Relaxed surfaces of Al3IrOs (I4mm)

Miller indices refer to the conventional cell with roughly a = 3.1 Å, c = 14.2 Å. A slab's termination, or an adsorbate's site, needn't be the most stable one. Unless it was free, the lattice is the bulk crystal's, which may come from another functional.

A (001) slab (6 Al, 2 Ir and 2 Os atoms), relaxed in RPBE with the first 4 atoms held:
10
Lattice="3.1444 0 0 0 3.1444 0 0 0 27.2192" pbc="T T F"
Ir 1.572 1.572 11.514
Al 0 0 12.839
Al 1.572 1.572 14.38
Os 0 0 15.65
Al 0 0 7.23
Os 1.572 1.572 8.469
Al 0 0 9.952
Al 1.572 1.572 17.129
Ir 0 0 18.704
Al 1.572 1.572 19.942

A (001) slab with CO added as an adsorbate (24 Al, 1 C, 8 Ir, 1 O and 8 Os atoms), relaxed in RPBE with the first 28 atoms held:
42
Lattice="6.2888 0 0 0 6.2888 0 0 0 27.2192" pbc="T T F"
Al 0 0 5.98
Al 3.144 0 5.98
Al 0 3.144 5.98
Al 3.144 3.144 5.98
Os 1.572 1.572 7.219
Os 4.717 1.572 7.219
Os 1.572 4.717 7.219
Os 4.717 4.717 7.219
Al 0 0 8.702
Al 3.144 0 8.702
Al 0 3.144 8.702
Al 3.144 3.144 8.702
Ir 1.572 1.572 10.264
Ir 4.717 1.572 10.264
Ir 1.572 4.717 10.264
Ir 4.717 4.717 10.264
Al 0 0 11.589
Al 3.144 0 11.589
Al 0 3.144 11.589
Al 3.144 3.144 11.589
Al 1.572 1.572 13.13
Al 4.717 1.572 13.13
Al 1.572 4.717 13.13
Al 4.717 4.717 13.13
Os 0 0 14.4
Os 3.144 0 14.4
Os 0 3.144 14.4
Os 3.144 3.144 14.4
Al 1.579 1.577 15.905
Al 4.71 1.577 15.905
Al 1.62 4.701 15.914
Al 4.669 4.701 15.914
Ir 0 6.227 17.271
Ir 0 3.156 17.411
Ir 3.144 0.081 17.571
Ir 3.145 3.159 17.621
Al 1.397 1.526 18.829
Al 4.892 1.525 18.829
Al 1.531 4.759 18.891
Al 4.758 4.759 18.891
C 0 5.852 19.566
O 0 0.957 20.099

A (001) slab with CO added as an adsorbate (24 Al, 1 C, 8 Ir, 1 O and 8 Os atoms), relaxed in RPBE with the first 28 atoms held:
42
Lattice="6.2888 0 0 0 6.2888 0 0 0 27.2192" pbc="T T F"
Al 0 0 5.98
Al 3.144 0 5.98
Al 0 3.144 5.98
Al 3.144 3.144 5.98
Os 1.572 1.572 7.219
Os 4.717 1.572 7.219
Os 1.572 4.717 7.219
Os 4.717 4.717 7.219
Al 0 0 8.702
Al 3.144 0 8.702
Al 0 3.144 8.702
Al 3.144 3.144 8.702
Ir 1.572 1.572 10.264
Ir 4.717 1.572 10.264
Ir 1.572 4.717 10.264
Ir 4.717 4.717 10.264
Al 0 0 11.589
Al 3.144 0 11.589
Al 0 3.144 11.589
Al 3.144 3.144 11.589
Al 1.572 1.572 13.13
Al 4.717 1.572 13.13
Al 1.572 4.717 13.13
Al 4.717 4.717 13.13
Os 0 0 14.4
Os 3.144 0 14.4
Os 0 3.144 14.4
Os 3.144 3.144 14.4
Al 1.572 1.573 15.893
Al 4.717 1.573 15.878
Al 1.572 4.717 15.878
Al 4.717 4.717 15.879
Ir 0.014 0.015 17.456
Ir 3.13 0.015 17.456
Ir 0.014 3.131 17.455
Ir 3.13 3.131 17.455
Al 4.717 1.573 18.698
Al 1.572 4.718 18.698
Al 4.717 4.718 18.666
Al 1.572 1.575 18.808
C 1.572 1.576 20.806
O 1.572 1.577 21.969
